Relaxed structures: Fm-3m K2S(111) on Pnnm FeAs2(010)

2 cells of K2S(111) on 3 of FeAs2(010), with [10-1] along [100]; the film is strained by +0.6% and −4.8% in the plane and +2.0% along its normal. The learned potential PET-MAD placed the film on the substrate, for up to three pairs of terminations. DFT then relaxed up to 6 Å on each side of the interface, with the rest of the substrate held and the rest of the film rigid, and the same atoms of each slab alone.

The interface (48 As, 24 Fe, 20 K and 10 S atoms), relaxed in r2SCAN+rVV10:
102
Lattice="0 5.2411 0 -8.5907 0 0 0 0 60.48" pbc="T T F"
As -8.588 4.291 7.653
As -5.724 4.291 7.653
As -2.861 4.291 7.653
Fe -7.16 2.688 8.612
Fe -4.296 2.688 8.612
Fe -1.433 2.688 8.612
As -8.586 0.962 9.296
As -5.722 0.962 9.296
As -2.859 0.962 9.296
As -7.157 3.563 10.684
As -4.294 3.563 10.684
As -1.43 3.563 10.684
Fe -8.588 0.005 11.472
Fe -5.724 0.005 11.472
Fe -2.861 0.005 11.472
As -7.157 1.667 12.289
As -4.293 1.667 12.289
As -1.43 1.667 12.289
As -5.727 4.306 13.609
As -2.864 4.306 13.609
As 0 4.306 13.609
Fe -7.159 2.621 14.427
Fe -4.295 2.621 14.427
Fe -1.432 2.621 14.427
As -5.727 0.936 15.245
As -2.864 0.936 15.245
As 0 0.936 15.245
As -7.159 3.556 16.585
As -4.295 3.556 16.585
As -1.432 3.556 16.585
Fe -5.727 0 17.403
Fe -2.864 0 17.403
Fe 0 0 17.403
As -7.159 1.685 18.221
As -4.295 1.685 18.221
As -1.432 1.685 18.221
As -5.727 4.306 19.561
As -2.864 4.306 19.561
As 0 4.306 19.561
Fe -7.159 2.621 20.379
Fe -4.295 2.621 20.379
Fe -1.432 2.621 20.379
As -5.727 0.936 21.197
As -2.864 0.936 21.197
As 0 0.936 21.197
As -7.159 3.556 22.537
As -4.295 3.556 22.537
As -1.432 3.556 22.537
Fe -5.727 0 23.355
Fe -2.864 0 23.355
Fe 0 0 23.355
As -7.159 1.685 24.173
As -4.295 1.685 24.173
As -1.432 1.685 24.173
As -5.727 4.29 25.51
As -2.864 4.291 25.511
As 0.001 4.29 25.51
Fe -7.159 2.615 26.337
Fe -4.295 2.616 26.336
Fe -1.431 2.617 26.335
As -8.589 0.938 27.125
As -5.727 0.937 27.125
As -2.863 0.939 27.127
As -7.158 3.543 28.531
As -4.294 3.542 28.528
As -1.431 3.546 28.525
Fe -5.726 0.047 29.187
Fe -8.587 0.052 29.19
Fe -2.864 0.051 29.19
As -7.154 1.628 30.22
As -4.306 1.64 30.187
As -1.42 1.642 30.185
K -7.06 4.068 32.974
K -2.822 1.537 33.245
S -8.491 1.476 34.354
S -4.226 4.145 34.378
K -5.619 1.51 35.432
K -1.273 4.112 35.417
K -8.553 1.499 37.546
K -4.258 4.126 37.546
S -5.65 1.502 38.674
S -1.355 4.123 38.674
K -2.754 1.5 39.786
K -7.05 4.121 39.786
K -5.686 1.5 41.901
K -1.39 4.12 41.901
S -2.787 1.502 43.012
S -7.082 4.123 43.012
K -8.481 1.5 44.125
K -4.186 4.121 44.125
K -2.822 1.5 46.239
K -7.118 4.12 46.239
S -8.514 1.502 47.351
S -4.218 4.123 47.351
K -5.614 1.501 48.441
K -1.319 4.121 48.441
K -8.552 1.507 50.536
K -4.257 4.128 50.536
S -5.653 1.509 51.666
S -1.358 4.129 51.666
K -2.771 1.508 52.79
K -7.067 4.129 52.79

The strained slab of Fm-3m K2S(111) alone (20 K and 10 S atoms), relaxed in r2SCAN+rVV10:
30
Lattice="0 5.2411 0 -8.5907 0 0 0 0 33.6" pbc="T T F"
K -2.781 1.5 7.015
K -7.075 4.119 7.024
S -8.488 1.499 8.153
S -4.19 4.121 8.153
K -5.583 1.501 9.283
K -1.288 4.118 9.279
K -8.545 1.504 11.376
K -4.251 4.123 11.37
S -5.644 1.503 12.468
S -1.348 4.123 12.468
K -2.748 1.501 13.581
K -7.043 4.122 13.581
K -5.679 1.501 15.696
K -1.384 4.121 15.696
S -2.78 1.503 16.807
S -7.075 4.123 16.807
K -8.475 1.501 17.919
K -4.18 4.122 17.919
K -2.816 1.501 20.034
K -7.111 4.121 20.034
S -8.507 1.503 21.145
S -4.212 4.123 21.145
K -5.608 1.501 22.235
K -1.313 4.122 22.235
K -8.546 1.508 24.331
K -4.25 4.129 24.331
S -5.646 1.509 25.46
S -1.351 4.13 25.46
K -2.765 1.509 26.585
K -7.06 4.129 26.585
